Relaxed structures from a DFT study of the Si vacancy at the Si core of the basal 90° Shockley partial in SiC (P63mc)

They can include metastable forms and reference structures, such as a clean host or a free molecule. Learned potentials proposed many of the starting structures, and made any amorphous part.

The defect in the dipole's cell (C448Si447, net moment 2 μB), relaxed in r2SCAN:
895
Lattice="19.5304 -20.1947 -1.4829 17.7455 20.1947 1.5496 0 0 12.3107" pbc="T T T"
C 7.004 -2.983 -0.081
Si 5.325 -2.256 -0.096
C 19.117 -17.96 -0.008
Si 20.912 -17.341 -0.016
C 15.719 -15.386 0.005
C 20.995 -15.447 0.002
Si 17.487 -14.778 0.007
Si 22.785 -14.827 0.005
C 17.513 -12.889 0.021
C 22.821 -12.923 0.028
Si 15.747 -12.263 0.022
Si 21.049 -12.284 0.027
Si 26.392 -12.319 0.05
C 10.431 -10.425 0.018
C 15.74 -10.386 0.035
C 21.053 -10.389 0.042
Si 13.965 -9.775 0.033
Si 19.274 -9.754 0.043
C 8.646 -7.96 0.003
C 13.939 -7.897 0.049
Si 10.418 -7.361 0.035
C 31.772 -5.267 0.045
Si 6.929 -4.857 -0.031
C 33.668 -2.769 0.029
Si 31.884 -2.072 0.042
C 26.398 -10.402 0.055
Si 24.616 -9.756 0.051
C 19.247 -7.86 0.058
C 24.605 -7.842 0.062
C 29.963 -7.821 0.06
Si 15.694 -7.255 0.058
Si 21.018 -7.232 0.062
Si 26.386 -7.193 0.067
C 10.408 -5.511 0.061
C 15.641 -5.372 0.08
C 20.962 -5.341 0.077
C 26.36 -5.278 0.078
Si 12.134 -4.819 0.082
Si 17.389 -4.725 0.082
Si 22.73 -4.7 0.082
Si 28.147 -4.606 0.065
C 12.08 -2.933 0.129
C 17.276 -2.833 0.101
C 22.62 -2.807 0.101
C 28.095 -2.657 0.07
Si 15.481 -2.217 0.116
Si 20.797 -2.192 0.099
Si 26.218 -2.112 0.111
C 15.262 -0.332 0.143
C 20.599 -0.308 0.113
C 32.177 -0.193 0.072
Si 18.788 0.322 0.112
Si 24.136 0.361 0.123
Si 10.316 -2.41 0.157
C 26.001 -0.235 0.167
Si 13.433 0.28 0.193
C 9.896 -0.576 0.455
C 8.306 -0.562 1.105
Si 7.884 -2.395 1.444
C 2.923 -0.318 1.43
Si 4.755 0.291 1.377
C 4.942 2.182 1.44
Si 6.782 2.765 1.444
Si 18.264 -17.32 1.534
C 23.665 -15.473 1.54
C 18.344 -15.429 1.544
Si 14.851 -14.758 1.544
Si 20.123 -14.806 1.545
Si 7.765 -7.357 1.536
C 7.775 -5.5 1.522
C 4.426 -2.877 1.455
Si 2.701 -2.213 1.464
C 34.883 -0.274 1.544
Si 36.684 0.344 1.534
C 31.648 2.372 1.541
Si 28.258 2.887 1.457
Si 33.407 2.931 1.549
C 6.826 4.673 1.499
C 28.23 4.782 1.495
Si 29.967 5.451 1.546
Si 10.428 10.441 1.549
C 15.791 12.323 1.541
C 21.098 12.28 1.538
Si 17.577 12.94 1.536
Si 22.87 12.881 1.536
Si 12.222 13.003 1.54
C 17.629 14.834 1.519
C 22.902 14.759 1.516
Si 14.063 15.522 1.526
Si 19.422 15.455 1.511
C 19.536 17.353 1.483
Si 17.79 18.005 1.492
C 14.867 -12.879 1.557
C 20.159 -12.908 1.563
C 25.493 -12.949 1.582
Si 13.098 -12.269 1.555
Si 18.393 -12.273 1.564
Si 23.717 -12.299 1.572
C 13.091 -10.403 1.567
C 18.392 -10.386 1.579
C 23.724 -10.395 1.586
Si 11.314 -9.811 1.561
Si 16.616 -9.757 1.578
Si 21.942 -9.757 1.585
Si 27.289 -9.755 1.598
C 11.3 -7.949 1.574
C 16.586 -7.869 1.595
C 21.922 -7.854 1.599
C 27.288 -7.83 1.603
Si 13.051 -7.297 1.59
Si 18.349 -7.239 1.6
Si 23.699 -7.219 1.603
Si 29.071 -7.18 1.602
C 13.015 -5.423 1.616
C 18.29 -5.353 1.617
C 23.654 -5.321 1.617
C 29.072 -5.252 1.601
Si 9.537 -4.921 1.602
Si 14.748 -4.75 1.624
Si 20.049 -4.715 1.619
Si 25.432 -4.663 1.624
Si 30.889 -4.631 1.595
C 19.933 -2.823 1.634
C 30.933 -2.697 1.589
Si 18.127 -2.202 1.64
Si 23.496 -2.172 1.641
Si 34.642 -2.164 1.558
Si 29.077 -2.116 1.62
Si 21.467 0.333 1.642
Si 31.396 0.519 1.625
C 10.516 2.084 1.65
C 15.951 2.204 1.641
C 21.284 2.222 1.616
C 26.506 2.328 1.582
Si 12.311 2.77 1.645
Si 17.716 2.837 1.625
Si 23.028 2.861 1.604
C 12.244 4.674 1.603
C 17.626 4.727 1.599
C 22.946 4.745 1.582
Si 8.633 5.285 1.564
Si 14.028 5.334 1.599
Si 19.392 5.363 1.59
Si 24.694 5.4 1.562
C 8.64 7.217 1.559
C 13.997 7.244 1.578
C 19.346 7.256 1.573
C 24.658 7.275 1.558
C 29.962 7.32 1.563
Si 12.208 7.869 1.572
Si 17.564 7.883 1.573
Si 22.882 7.88 1.564
Si 28.19 7.91 1.553
C 12.206 9.784 1.557
C 17.55 9.776 1.558
C 22.862 9.755 1.556
Si 15.775 10.417 1.556
Si 21.093 10.392 1.554
Si 26.4 10.37 1.559
C 9.552 -3.091 1.667
C 14.649 -2.857 1.653
C 25.345 -2.76 1.65
Si 12.865 -2.26 1.677
C 17.932 -0.316 1.651
C 23.299 -0.289 1.657
Si 16.116 0.31 1.671
Si 26.809 0.488 1.732
C 12.58 -0.376 1.759
Si 10.707 0.184 1.892
Si 29.178 0.41 2.592
Si 7.489 0.204 2.754
C 5.613 -0.363 2.888
Si 6.928 -4.857 3.047
C 7.004 -2.983 2.997
Si 5.324 -2.257 2.982
Si 2.069 0.323 2.981
C 7.689 2.102 2.973
C 2.248 2.214 3
C 29.064 2.331 3.011
Si 4.061 2.825 2.989
Si 5.937 5.329 3.04
Si 22.062 15.419 3.046
C 16.871 17.374 3.035
C 19.115 -17.963 3.071
Si 20.91 -17.343 3.062
C 15.703 -15.412 3.08
C 20.994 -15.449 3.08
Si 17.475 -14.791 3.084
Si 22.784 -14.828 3.083
C 17.507 -12.899 3.098
C 22.82 -12.923 3.106
Si 15.744 -12.266 3.099
Si 21.048 -12.285 3.105
Si 26.392 -12.319 3.128
C 10.43 -10.426 3.093
C 15.739 -10.388 3.113
C 21.053 -10.39 3.12
C 26.398 -10.403 3.133
Si 13.965 -9.775 3.11
Si 19.274 -9.756 3.121
Si 24.617 -9.757 3.129
C 8.646 -7.96 3.08
C 13.939 -7.897 3.127
C 19.247 -7.861 3.136
C 24.606 -7.844 3.14
C 29.967 -7.83 3.14
Si 10.417 -7.362 3.113
Si 15.694 -7.255 3.136
Si 21.018 -7.232 3.14
Si 26.387 -7.197 3.144
C 10.408 -5.512 3.138
C 31.794 -5.302 3.124
Si 28.156 -4.627 3.149
C 33.715 -2.797 3.102
Si 31.951 -2.12 3.11
C 32.288 -0.241 3.083
Si 34.059 0.367 3.085
C 23.915 2.245 3.144
C 34.231 2.258 3.084
Si 9.55 2.691 3.141
Si 25.628 2.934 3.119
Si 30.793 2.973 3.074
C 9.534 4.625 3.121
C 14.945 4.712 3.143
C 20.293 4.733 3.129
C 25.578 4.799 3.097
C 30.83 4.838 3.089
Si 11.327 5.297 3.133
Si 16.72 5.355 3.135
Si 22.05 5.371 3.118
Si 27.337 5.416 3.054
C 11.316 7.222 3.113
C 16.677 7.255 3.115
C 22.007 7.258 3.105
C 27.314 7.291 3.081
Si 9.535 7.864 3.098
Si 14.889 7.879 3.114
Si 20.229 7.88 3.108
Si 25.536 7.889 3.093
C 9.537 9.787 3.088
C 14.881 9.781 3.097
C 20.21 9.765 3.095
C 25.518 9.755 3.096
Si 13.102 10.428 3.092
Si 18.439 10.406 3.093
Si 23.743 10.374 3.093
C 13.115 12.347 3.077
C 18.452 12.304 3.077
C 23.738 12.25 3.079
Si 20.23 12.918 3.073
Si 14.908 12.961 3.076
C 20.279 14.808 3.053
C 14.953 14.86 3.06
Si 16.76 15.476 3.055
C 15.64 -5.372 3.158
C 20.962 -5.341 3.155
C 26.363 -5.286 3.155
Si 12.134 -4.819 3.159
Si 17.388 -4.725 3.16
Si 22.73 -4.7 3.158
C 12.08 -2.934 3.206
C 17.275 -2.833 3.178
C 22.618 -2.806 3.173
C 28.124 -2.697 3.159
Si 10.316 -2.41 3.234
Si 15.481 -2.217 3.193
Si 20.796 -2.192 3.171
Si 26.239 -2.108 3.195
C 15.262 -0.332 3.219
C 20.605 -0.307 3.175
Si 18.79 0.322 3.181
Si 24.139 0.362 3.203
C 13.254 2.172 3.195
C 18.625 2.214 3.163
Si 15.03 2.82 3.175
Si 20.381 2.846 3.151
C 25.998 -0.227 3.272
Si 13.433 0.28 3.27
C 9.896 -0.576 3.533
C 8.306 -0.562 4.183
C 29.654 -0.234 4.37
C 4.425 -2.877 4.534
Si 7.884 -2.395 4.522
Si 2.699 -2.213 4.544
C 2.921 -0.318 4.513
Si 4.753 0.29 4.457
C 4.942 2.181 4.519
Si 6.782 2.764 4.523
Si 18.253 -17.325 4.608
C 23.664 -15.474 4.618
C 18.338 -15.434 4.62
Si 14.845 -14.767 4.618
Si 20.119 -14.809 4.621
C 14.865 -12.885 4.634
C 20.157 -12.91 4.64
Si 13.098 -12.268 4.631
Si 18.39 -12.276 4.64
C 13.091 -10.403 4.644
Si 11.313 -9.813 4.638
Si 7.764 -7.357 4.614
C 7.774 -5.5 4.6
Si 34.653 -2.173 4.64
Si 29.205 -2.075 4.611
C 34.884 -0.28 4.63
Si 36.683 0.34 4.618
Si 31.427 0.388 4.583
C 31.607 2.283 4.605
Si 33.377 2.894 4.619
Si 28.205 2.979 4.559
C 6.827 4.673 4.577
C 28.204 4.84 4.596
Si 8.633 5.285 4.642
Si 24.688 5.414 4.637
Si 29.962 5.454 4.623
C 8.641 7.217 4.636
C 19.348 7.256 4.65
C 24.657 7.286 4.634
C 29.963 7.322 4.641
Si 12.209 7.868 4.649
Si 22.881 7.884 4.641
Si 28.188 7.908 4.628
C 12.208 9.783 4.634
C 17.551 9.775 4.635
C 22.86 9.757 4.633
Si 10.429 10.436 4.628
Si 15.775 10.416 4.633
Si 21.092 10.393 4.631
Si 26.399 10.369 4.636
C 15.791 12.321 4.618
C 21.096 12.281 4.616
Si 17.577 12.938 4.614
Si 22.869 12.881 4.614
Si 12.231 12.985 4.618
C 17.63 14.831 4.597
C 22.901 14.759 4.593
Si 14.082 15.501 4.602
Si 19.423 15.454 4.588
C 19.539 17.351 4.561
Si 17.794 18.002 4.57
C 18.001 19.897 4.555
C 25.493 -12.95 4.659
Si 23.717 -12.299 4.65
C 18.391 -10.388 4.655
C 23.725 -10.395 4.664
Si 16.616 -9.758 4.655
Si 21.942 -9.756 4.662
Si 27.29 -9.755 4.676
C 11.299 -7.95 4.651
C 16.586 -7.87 4.672
C 21.922 -7.854 4.676
C 27.29 -7.83 4.681
Si 13.051 -7.298 4.668
Si 18.349 -7.239 4.677
Si 23.7 -7.217 4.68
Si 29.075 -7.184 4.682
C 13.015 -5.424 4.694
C 18.29 -5.352 4.695
C 23.654 -5.319 4.693
C 29.086 -5.259 4.679
Si 9.537 -4.921 4.679
Si 14.748 -4.75 4.701
Si 20.048 -4.714 4.696
Si 25.433 -4.66 4.697
Si 30.914 -4.663 4.67
C 9.552 -3.091 4.745
C 14.649 -2.857 4.731
C 19.932 -2.821 4.709
C 25.34 -2.759 4.716
C 30.992 -2.767 4.654
Si 18.126 -2.2 4.715
Si 23.487 -2.167 4.712
C 17.933 -0.315 4.723
C 23.261 -0.286 4.721
Si 16.117 0.311 4.746
Si 21.449 0.334 4.711
C 10.516 2.084 4.727
C 15.951 2.204 4.717
C 21.274 2.224 4.69
C 26.462 2.37 4.675
Si 12.312 2.77 4.723
Si 17.717 2.837 4.7
Si 23.016 2.865 4.679
C 12.245 4.674 4.681
C 17.628 4.727 4.676
C 22.943 4.749 4.657
Si 14.029 5.334 4.677
Si 19.394 5.362 4.667
C 13.998 7.243 4.655
Si 17.565 7.882 4.651
Si 12.865 -2.26 4.755
C 12.581 -0.377 4.837
Si 26.673 0.528 4.901
Si 10.708 0.184 4.97
Si 7.49 0.204 5.832
Si 28.84 0.532 5.863
C 5.614 -0.363 5.966
C 19.106 -17.962 6.146
Si 20.905 -17.344 6.138
Si 6.929 -4.857 6.125
C 7.004 -2.983 6.074
Si 5.324 -2.257 6.06
Si 2.062 0.322 6.064
C 7.689 2.102 6.051
C 2.245 2.213 6.079
C 29.035 2.378 6.095
Si 4.06 2.824 6.067
Si 30.784 2.95 6.137
Si 5.936 5.329 6.118
Si 27.318 5.45 6.143
C 20.278 14.808 6.132
C 14.959 14.852 6.144
Si 22.061 15.419 6.125
Si 16.764 15.473 6.135
C 16.878 17.37 6.116
C 15.701 -15.412 6.156
C 20.992 -15.45 6.156
Si 17.474 -14.791 6.161
Si 22.783 -14.828 6.16
C 17.507 -12.899 6.177
C 22.819 -12.924 6.183
Si 15.744 -12.267 6.175
Si 21.047 -12.285 6.181
Si 26.392 -12.319 6.206
C 10.43 -10.424 6.174
C 15.739 -10.389 6.19
C 21.053 -10.39 6.197
C 26.399 -10.403 6.211
Si 13.964 -9.775 6.188
Si 19.274 -9.755 6.197
Si 24.618 -9.754 6.206
C 8.646 -7.96 6.158
C 13.939 -7.897 6.205
C 19.247 -7.86 6.212
C 24.609 -7.838 6.217
C 29.968 -7.831 6.221
Si 10.417 -7.362 6.19
Si 15.694 -7.254 6.213
Si 21.017 -7.231 6.217
Si 26.392 -7.188 6.22
C 10.408 -5.512 6.216
C 15.641 -5.371 6.235
C 20.96 -5.34 6.232
C 26.371 -5.269 6.228
C 31.798 -5.312 6.213
Si 12.134 -4.819 6.237
Si 17.388 -4.724 6.237
Si 22.728 -4.699 6.234
Si 28.165 -4.588 6.204
C 22.611 -2.804 6.245
C 33.715 -2.8 6.185
C 28.153 -2.614 6.177
Si 20.791 -2.188 6.247
Si 31.945 -2.143 6.187
C 32.223 -0.254 6.152
Si 34.022 0.362 6.159
C 18.622 2.215 6.241
C 23.882 2.251 6.225
C 34.216 2.251 6.158
Si 9.55 2.691 6.219
Si 20.378 2.847 6.23
Si 25.584 2.968 6.199
C 9.535 4.625 6.199
C 14.946 4.712 6.22
C 20.293 4.733 6.208
C 25.562 4.825 6.179
C 30.827 4.823 6.158
Si 11.328 5.298 6.211
Si 16.721 5.355 6.212
Si 22.051 5.373 6.197
C 11.316 7.222 6.191
C 16.678 7.254 6.193
C 22.008 7.26 6.184
C 27.306 7.313 6.164
Si 9.535 7.863 6.176
Si 14.89 7.878 6.192
Si 20.229 7.88 6.186
Si 25.53 7.897 6.175
C 9.538 9.785 6.167
C 14.883 9.78 6.176
C 20.209 9.765 6.173
C 25.514 9.761 6.175
Si 13.104 10.424 6.172
Si 18.439 10.406 6.172
Si 23.74 10.377 6.171
C 13.118 12.339 6.161
C 18.45 12.304 6.157
C 23.737 12.252 6.157
Si 20.229 12.918 6.152
Si 14.91 12.955 6.157
C 12.08 -2.934 6.284
C 17.277 -2.832 6.256
Si 10.316 -2.41 6.312
Si 15.482 -2.217 6.27
Si 26.211 -2.092 6.256
C 15.264 -0.331 6.296
C 20.593 -0.304 6.251
Si 13.434 0.28 6.348
Si 18.785 0.323 6.258
Si 24.046 0.36 6.286
C 13.255 2.172 6.273
Si 15.031 2.82 6.253
C 25.822 -0.239 6.357
C 9.896 -0.576 6.611
C 8.307 -0.562 7.261
C 29.599 -0.217 7.482
Si 4.754 0.291 7.535
C 4.425 -2.877 7.612
Si 7.885 -2.395 7.6
Si 2.699 -2.213 7.623
C 2.921 -0.318 7.59
C 4.941 2.181 7.596
Si 6.782 2.764 7.6
Si 28.181 3.013 7.637
C 19.536 17.353 7.642
C 17.988 19.898 7.644
Si 18.255 -17.321 7.684
C 23.663 -15.473 7.695
C 18.341 -15.429 7.697
Si 14.85 -14.76 7.696
Si 20.121 -14.807 7.698
C 14.866 -12.88 7.711
C 20.159 -12.908 7.717
C 25.492 -12.949 7.737
Si 13.098 -12.268 7.707
Si 18.393 -12.271 7.716
Si 23.716 -12.298 7.727
C 13.09 -10.403 7.722
C 18.392 -10.385 7.731
C 23.725 -10.394 7.74
Si 11.314 -9.811 7.717
Si 16.616 -9.757 7.732
Si 21.942 -9.756 7.739
C 11.3 -7.949 7.729
C 16.586 -7.869 7.749
Si 7.764 -7.357 7.692
Si 13.051 -7.297 7.745
C 7.775 -5.5 7.677
C 29.076 -5.24 7.748
Si 30.903 -4.646 7.748
C 30.968 -2.747 7.734
Si 34.627 -2.166 7.728
Si 29.176 -2.065 7.684
C 34.821 -0.271 7.725
Si 36.653 0.344 7.703
Si 31.369 0.406 7.665
C 31.601 2.288 7.676
C 26.432 2.399 7.734
Si 33.372 2.896 7.693
C 6.826 4.673 7.655
C 22.94 4.752 7.741
C 28.196 4.861 7.677
Si 8.633 5.285 7.72
Si 19.394 5.362 7.746
Si 24.685 5.413 7.729
Si 29.962 5.455 7.695
C 8.641 7.217 7.715
C 13.998 7.243 7.733
C 19.348 7.256 7.728
C 24.656 7.286 7.72
C 29.963 7.323 7.715
Si 12.21 7.868 7.728
Si 17.565 7.882 7.729
Si 22.88 7.884 7.722
Si 28.187 7.911 7.71
C 12.209 9.783 7.714
C 17.551 9.775 7.714
C 22.86 9.758 7.712
Si 10.429 10.436 7.708
Si 15.775 10.416 7.713
Si 21.091 10.393 7.709
Si 26.398 10.37 7.715
C 15.79 12.321 7.701
C 21.096 12.281 7.694
Si 17.576 12.939 7.695
Si 22.868 12.882 7.692
Si 12.233 12.981 7.702
C 17.628 14.833 7.68
C 22.901 14.76 7.671
Si 14.082 15.497 7.684
Si 19.421 15.455 7.669
Si 17.789 18.002 7.654
Si 27.29 -9.752 7.753
C 21.921 -7.854 7.753
C 27.289 -7.825 7.758
Si 18.349 -7.238 7.754
Si 23.698 -7.218 7.757
Si 29.07 -7.173 7.754
C 13.015 -5.423 7.772
C 18.291 -5.351 7.772
C 23.651 -5.321 7.769
Si 9.537 -4.921 7.757
Si 14.748 -4.75 7.779
Si 20.049 -4.713 7.774
Si 25.427 -4.663 7.769
C 9.553 -3.091 7.822
C 14.65 -2.857 7.808
C 19.934 -2.819 7.788
C 25.321 -2.769 7.778
Si 12.866 -2.26 7.832
Si 18.127 -2.199 7.795
Si 23.471 -2.165 7.786
C 17.934 -0.314 7.805
C 23.209 -0.286 7.815
Si 16.117 0.311 7.825
Si 21.423 0.334 7.799
C 10.517 2.084 7.805
C 15.951 2.204 7.796
C 21.266 2.225 7.775
Si 12.312 2.77 7.8
Si 17.716 2.837 7.78
Si 23.008 2.868 7.766
C 12.245 4.674 7.758
C 17.628 4.727 7.754
Si 14.03 5.334 7.755
C 12.582 -0.376 7.915
Si 26.565 0.545 7.906
Si 10.708 0.185 8.048
Si 7.491 0.204 8.909
Si 28.682 0.567 8.875
C 5.616 -0.363 9.043
Si 5.325 -2.256 9.138
Si 2.06 0.323 9.138
C 7.69 2.102 9.129
C 29.041 2.377 9.145
Si 4.059 2.824 9.144
C 19.107 -17.959 9.223
Si 20.906 -17.342 9.215
C 15.725 -15.375 9.235
C 20.993 -15.447 9.234
Si 17.489 -14.773 9.239
Si 22.784 -14.828 9.238
C 8.646 -7.959 9.236
Si 6.929 -4.857 9.202
C 7.004 -2.983 9.152
C 28.098 -2.63 9.238
C 2.243 2.214 9.155
C 34.216 2.266 9.236
Si 30.796 2.961 9.212
C 30.828 4.83 9.231
Si 5.936 5.329 9.195
Si 27.323 5.44 9.235
C 9.537 9.787 9.246
Si 23.741 10.376 9.249
C 13.115 12.346 9.248
C 18.451 12.304 9.235
C 23.737 12.251 9.235
Si 20.229 12.918 9.23
Si 14.908 12.961 9.241
C 20.278 14.809 9.211
C 14.952 14.861 9.232
Si 22.061 15.42 9.203
Si 16.757 15.479 9.218
C 16.861 17.379 9.201
C 17.515 -12.886 9.254
C 22.82 -12.923 9.261
Si 15.747 -12.263 9.252
Si 21.048 -12.284 9.259
Si 26.392 -12.318 9.283
C 10.431 -10.425 9.253
C 15.74 -10.386 9.267
C 21.053 -10.39 9.274
C 26.398 -10.401 9.288
Si 13.965 -9.775 9.266
Si 19.274 -9.754 9.274
Si 24.617 -9.754 9.283
C 13.939 -7.897 9.282
C 19.247 -7.859 9.29
C 24.606 -7.839 9.294
C 29.963 -7.82 9.297
Si 10.418 -7.361 9.268
Si 15.694 -7.254 9.291
Si 21.018 -7.231 9.294
Si 26.387 -7.188 9.297
C 10.408 -5.511 9.294
C 15.641 -5.371 9.313
C 20.961 -5.34 9.31
C 26.361 -5.272 9.304
C 31.776 -5.277 9.302
Si 12.135 -4.819 9.315
Si 17.389 -4.724 9.315
Si 22.729 -4.699 9.313
Si 28.146 -4.585 9.277
C 17.278 -2.832 9.334
C 22.616 -2.804 9.33
C 33.666 -2.766 9.274
Si 15.482 -2.217 9.349
Si 20.793 -2.189 9.33
Si 26.178 -2.104 9.308
Si 31.875 -2.088 9.29
C 20.59 -0.305 9.345
C 32.067 -0.19 9.309
Si 18.783 0.323 9.344
Si 33.958 0.387 9.267
C 18.621 2.215 9.323
C 23.89 2.248 9.31
Si 9.55 2.691 9.297
Si 15.031 2.82 9.331
Si 20.376 2.847 9.313
Si 25.605 2.941 9.292
C 9.535 4.625 9.276
C 14.945 4.712 9.298
C 20.291 4.733 9.289
C 25.57 4.806 9.273
Si 11.327 5.298 9.289
Si 16.72 5.355 9.29
Si 22.048 5.373 9.28
C 11.316 7.222 9.269
C 16.677 7.255 9.271
C 22.006 7.26 9.264
C 27.309 7.306 9.25
Si 9.534 7.864 9.255
Si 14.889 7.879 9.27
Si 20.228 7.88 9.265
Si 25.532 7.896 9.257
C 14.881 9.781 9.255
C 20.209 9.765 9.251
C 25.515 9.76 9.255
Si 13.102 10.428 9.254
Si 18.439 10.407 9.25
C 12.081 -2.933 9.362
Si 10.316 -2.41 9.389
C 15.264 -0.331 9.375
C 25.795 -0.251 9.403
Si 13.434 0.28 9.426
Si 24.037 0.355 9.361
C 13.255 2.172 9.351
C 9.897 -0.576 9.688
C 8.307 -0.562 10.338
Si 4.755 0.291 10.61
C 4.426 -2.877 10.689
Si 7.885 -2.395 10.677
Si 2.7 -2.213 10.698
C 2.923 -0.318 10.663
C 28.568 -0.087 10.699
C 4.941 2.181 10.673
Si 6.782 2.765 10.677
Si 28.228 2.963 10.714
C 6.826 4.673 10.732
C 22.902 14.759 10.749
Si 19.421 15.456 10.746
C 19.533 17.355 10.719
Si 17.785 18.005 10.731
C 17.983 19.9 10.715
Si 18.264 -17.317 10.768
C 23.664 -15.473 10.773
C 18.346 -15.425 10.777
Si 20.125 -14.804 10.778
Si 14.86 -14.749 10.777
C 14.868 -12.874 10.79
C 20.161 -12.906 10.795
C 25.492 -12.949 10.814
Si 13.098 -12.269 10.787
Si 18.395 -12.268 10.796
Si 23.716 -12.298 10.805
C 13.09 -10.403 10.8
C 18.393 -10.383 10.811
C 23.724 -10.394 10.818
Si 11.314 -9.811 10.795
Si 16.616 -9.756 10.81
Si 21.942 -9.756 10.817
Si 27.289 -9.752 10.83
C 11.3 -7.948 10.807
C 16.586 -7.869 10.827
C 21.921 -7.854 10.831
C 27.286 -7.824 10.835
Si 7.765 -7.357 10.769
Si 13.051 -7.297 10.823
Si 18.349 -7.239 10.832
Si 23.699 -7.218 10.835
Si 29.066 -7.168 10.832
C 7.775 -5.5 10.755
C 13.015 -5.423 10.849
C 23.653 -5.32 10.849
C 29.057 -5.231 10.827
Si 9.538 -4.921 10.834
Si 30.856 -4.59 10.828
C 30.854 -2.621 10.823
Si 34.621 -2.157 10.801
Si 28.949 -1.99 10.806
C 34.826 -0.264 10.79
Si 36.655 0.347 10.772
C 26.513 2.298 10.809
C 31.675 2.407 10.766
Si 23.016 2.865 10.845
Si 33.42 2.948 10.776
C 12.245 4.674 10.836
C 17.626 4.727 10.833
C 22.941 4.749 10.821
C 28.212 4.824 10.764
Si 8.633 5.285 10.797
Si 14.029 5.334 10.832
Si 19.393 5.363 10.825
Si 24.688 5.408 10.809
Si 29.966 5.453 10.774
C 8.64 7.217 10.792
C 13.997 7.244 10.811
C 19.347 7.256 10.806
C 24.656 7.281 10.799
C 29.963 7.32 10.792
Si 12.208 7.869 10.806
Si 17.564 7.882 10.807
Si 22.881 7.883 10.8
Si 28.189 7.91 10.791
C 12.206 9.785 10.792
C 17.55 9.776 10.792
C 22.861 9.757 10.79
Si 10.428 10.442 10.784
Si 15.775 10.418 10.791
Si 21.092 10.392 10.787
Si 26.4 10.371 10.793
C 15.791 12.323 10.779
C 21.097 12.28 10.771
Si 17.576 12.941 10.772
Si 22.869 12.881 10.77
Si 12.224 13 10.786
C 17.627 14.835 10.757
Si 14.062 15.52 10.766
C 18.291 -5.352 10.85
Si 14.748 -4.75 10.857
Si 20.05 -4.714 10.853
Si 25.43 -4.661 10.852
C 9.553 -3.091 10.9
C 14.65 -2.857 10.886
C 19.935 -2.821 10.869
C 25.338 -2.761 10.872
Si 12.866 -2.26 10.91
Si 18.127 -2.2 10.874
Si 23.484 -2.168 10.873
C 17.932 -0.315 10.887
C 23.246 -0.289 10.912
Si 16.116 0.31 10.905
Si 21.442 0.332 10.889
Si 26.718 0.417 10.886
Si 31.345 0.599 10.92
C 10.517 2.084 10.883
C 15.951 2.204 10.874
C 21.273 2.223 10.855
Si 12.312 2.77 10.878
Si 17.716 2.837 10.859
C 12.581 -0.376 10.992
Si 10.708 0.185 11.125
C 29.514 0.776 11.488
Si 7.49 0.204 11.986
C 5.615 -0.363 12.12
C 29.157 2.176 12.137
Si 2.065 0.324 12.211
C 7.689 2.102 12.206
C 2.245 2.215 12.231
Si 4.06 2.825 12.221
Si 34.009 0.385 12.344
C 34.229 2.272 12.32
Si 30.834 3.002 12.299
C 25.583 4.784 12.335
C 30.833 4.852 12.318
Si 5.936 5.329 12.273
Si 27.333 5.426 12.306
C 11.315 7.222 12.346
C 16.676 7.256 12.348
C 22.005 7.258 12.341
C 27.311 7.297 12.325
Si 9.534 7.865 12.332
Si 14.888 7.879 12.347
Si 20.228 7.88 12.342
Si 25.535 7.893 12.332
C 9.536 9.789 12.322
C 14.88 9.782 12.331
C 20.21 9.765 12.329
C 25.517 9.757 12.331
Si 13.101 10.43 12.329
Si 18.439 10.407 12.327
Si 23.743 10.375 12.326
C 13.114 12.349 12.32
C 18.453 12.304 12.312
C 23.738 12.251 12.312
Si 20.23 12.918 12.307
Si 14.907 12.966 12.314
C 20.279 14.808 12.287
C 14.948 14.868 12.302
Si 22.062 15.419 12.28
Si 16.755 15.481 12.292
C 16.856 17.382 12.274
C 13.254 2.172 12.429
C 18.624 2.214 12.4
C 23.919 2.244 12.378
Si 9.55 2.691 12.374
Si 15.03 2.82 12.409
Si 20.38 2.846 12.39
Si 25.641 2.911 12.351
C 9.534 4.625 12.354
C 14.944 4.712 12.376
C 20.291 4.733 12.366
Si 11.327 5.298 12.366
Si 16.719 5.355 12.368
Si 22.049 5.371 12.356
C 17.994 19.9 13.782
